Relaxed point defects in LaNiNa2Al21O35 (P-1)

Each is one defect in a periodic cell, named by the atoms that it adds and removes. Nearby atoms may have rearranged, and its site needn't be the most stable one. Unless it was free, the lattice is the bulk crystal's, which may come from another functional.

One interstitial He atom (Al42HeLa2Na4Ni2O70), relaxed in r2SCAN with the lattice free:
121
Lattice="-5.5416 -9.7524 0.041 16.7586 9.6752 -0.0504 -2.8239 1.6098 11.1193" pbc="T T T"
La 8.374 -0.054 -0.004
O 0.068 0.016 0.005
La 2.767 -0.014 0.001
O 5.654 -0.032 -0.001
O 9.325 2.329 0.002
He 11.16 4.797 -0.019
O -1.829 -7.375 0.051
Na 12.779 3.555 0.27
Na 7.091 3.723 0.284
Al 12.678 7.106 1.638
Al 1.522 -2.602 1.684
Al 9.7 2.44 1.691
Al 4.095 2.475 1.701
Al 5.621 -0.093 1.765
Al 0.014 -0.048 1.77
O 0.018 -1.762 2.103
O 5.628 -1.807 2.099
O 4.105 0.729 2.121
O 9.712 0.691 2.115
O 1.427 -4.258 2.182
O 2.893 -1.597 2.216
O 7.113 0.73 2.197
O 1.508 0.772 2.203
O 11.22 3.146 2.171
O 5.612 3.19 2.169
O 12.583 5.456 2.151
O 14.043 8.117 2.175
O -1.39 -4.096 2.321
O 8.272 3.202 2.304
O 9.758 5.621 2.28
O -2.874 -6.516 2.356
Al 0.014 -4.923 3.206
Al 4.284 -2.473 3.247
Al -1.326 -2.432 3.248
Al 6.924 2.339 3.229
Al 8.364 4.815 3.208
Al 11.166 4.789 3.159
Al -4.228 -7.374 3.281
Al -2.786 -4.899 3.255
Al 8.434 -0.151 3.36
Al 2.826 -0.111 3.365
O -4.196 -5.682 4.346
O -1.367 -5.694 4.341
O -2.765 -3.304 4.323
O 0.013 -3.299 4.322
O 2.839 -3.343 4.315
O 6.952 4.035 4.295
O 9.782 4.019 4.296
O 11.163 6.414 4.282
O 4.147 -0.965 4.351
O -1.461 -0.926 4.357
O 2.736 1.518 4.396
O 8.344 1.479 4.389
O 5.718 1.619 4.419
O -5.432 -8.097 4.469
O 1.494 -0.762 4.476
O 7.103 -0.801 4.475
Al 1.442 -2.441 4.996
Al 4.229 2.393 5
Al 9.837 2.354 4.995
Al 12.594 7.271 4.953
Ni 9.767 5.617 5.534
Ni -1.383 -4.096 5.58
Al 6.996 0.74 5.557
Al 1.388 0.779 5.562
Al 4.156 -0.872 6.116
Al -1.453 -0.834 6.121
Al 6.939 3.961 6.118
Al -4.209 -5.754 6.166
O 1.281 2.319 6.649
O 6.888 2.281 6.64
O 2.666 -0.096 6.696
O 0.042 0.041 6.729
O 5.651 0.002 6.726
O 13.816 9.615 6.654
O -2.78 -4.894 6.835
O -1.399 -2.499 6.819
O 1.429 -2.514 6.815
O 9.845 2.447 6.758
O 4.235 2.485 6.763
O 8.37 4.82 6.784
O 11.152 4.823 6.795
O 5.538 4.862 6.796
O 9.752 7.215 6.772
O 12.581 7.197 6.774
Al 5.555 1.63 7.753
Al -0.054 1.668 7.757
Al 12.611 8.896 7.845
Al 0.018 -3.296 7.905
Al 1.462 -0.819 7.884
Al 4.096 3.991 7.868
Al 9.703 3.954 7.862
Al 8.365 6.443 7.909
Al 11.168 6.418 7.861
Al -2.783 -3.271 7.955
O -1.379 -4.099 8.838
O 0.109 -1.68 8.804
O 9.773 5.612 8.788
O 11.263 8.03 8.764
O -5.67 -6.599 8.947
O 2.771 -1.668 8.94
O 1.269 0.786 8.939
O 6.88 0.751 8.936
O 5.479 3.115 8.897
O 6.947 5.774 8.916
O -4.197 -3.938 8.979
O -2.837 -1.634 8.951
O -1.332 0.824 8.986
O 4.278 0.783 8.982
O 2.746 3.321 9.006
O 8.353 3.288 9
Al 8.376 1.578 9.35
Al 4.293 -0.964 9.417
Al -1.319 -0.921 9.416
Al 2.766 1.61 9.352
Al 6.849 4.124 9.428
Al -4.295 -5.594 9.474
Na -4.315 -2.14 10.839
Na 1.223 -2.034 10.849
O -0.942 -0.828 11.107
O 10.205 8.893 11.065
